Relaxed point defects in HgCd2Te2Se (Cmc21)

Each is one defect in a periodic cell, named by the atoms that it adds and removes. Nearby atoms may have rearranged, and its site needn't be the most stable one. Unless it was free, the lattice is the bulk crystal's, which may come from another functional.

One Cd vacancy (Cd23Hg12Se12Te24), relaxed in r2SCAN+rVV10:
71
Lattice="13.5234 0 0 0 0 14.8038 -20.2852 -11.7043 -22.2058" pbc="T T T"
Te -11.388 -10.393 -19.529
Se -6.628 -10.303 -19.404
Te -4.602 -9.169 -16.168
Se -13.542 -9.035 -15.931
Te -8.994 -9.146 -15.797
Cd -11.43 -10.292 -14.977
Cd -15.78 -10.108 -15.02
Hg -6.6 -10.367 -14.721
Te -15.734 -10.364 -12.2
Te -4.47 -6.54 -12.208
Se 0.049 -6.543 -12.193
Se -6.808 -10.528 -12.091
Te -11.323 -10.418 -12.148
Te -8.965 -6.487 -12.094
Cd -8.935 -9.194 -11.272
Cd -4.637 -9.222 -11.329
Hg -13.523 -9 -11.082
Te -4.738 -9.235 -8.536
Te -2.209 -5.221 -8.476
Te 2.333 -5.15 -8.493
Te -9.034 -9.133 -8.444
Se -13.552 -8.988 -8.412
Se -6.595 -5.213 -8.326
Cd -11.434 -10.312 -7.557
Cd -8.828 -6.438 -7.645
Cd -15.793 -10.089 -7.545
Cd -4.452 -6.649 -7.527
Hg 0.085 -6.463 -7.429
Hg -6.968 -10.575 -7.145
Te -8.922 -6.597 -4.798
Se 0.19 -6.47 -4.761
Te -16.267 -9.663 -4.741
Te -4.12 -7.222 -4.731
Te -2.285 -2.708 -4.745
Se 6.772 -2.679 -4.704
Te 2.3 -2.547 -4.73
Hg -13.68 -8.999 -3.879
Cd -2.07 -5.408 -3.94
Cd -8.909 -9.296 -3.807
Cd 2.311 -5.219 -3.844
Hg -7.217 -4.949 -3.429
Te -2.239 -5.22 -1.102
Te 2.311 -5.17 -1.025
Se -0.012 -1.256 -1.014
Te 9.019 -1.3 -1.007
Te 4.548 -1.145 -0.958
Se -6.704 -5.156 -0.905
Cd -4.537 -6.641 -0.239
Cd 2.182 -2.481 -0.177
Hg 0.018 -6.563 -0.102
Cd -8.878 -6.483 -0.117
Cd -2.12 -2.572 -0.141
Hg 6.74 -2.598 0.004
Se 6.79 -2.725 2.706
Te -2.239 -2.59 2.681
Te 2.103 -2.495 2.654
Cd -2.095 -5.292 3.505
Cd 2.148 -5.203 3.478
Cd 8.895 -1.372 3.578
Cd 4.559 -1.93 3.737
Hg -6.65 -5.262 3.794
Hg -0.175 -0.99 3.783
Te 8.996 -1.294 6.395
Se -0.015 -1.224 6.439
Te 4.543 -1.211 6.406
Cd -2.137 -2.544 7.237
Cd 2.148 -2.49 7.237
Hg 6.741 -2.68 7.359
Cd 8.918 -1.379 10.984
Cd 4.669 -1.29 11
Hg -0.043 -1.354 11.109
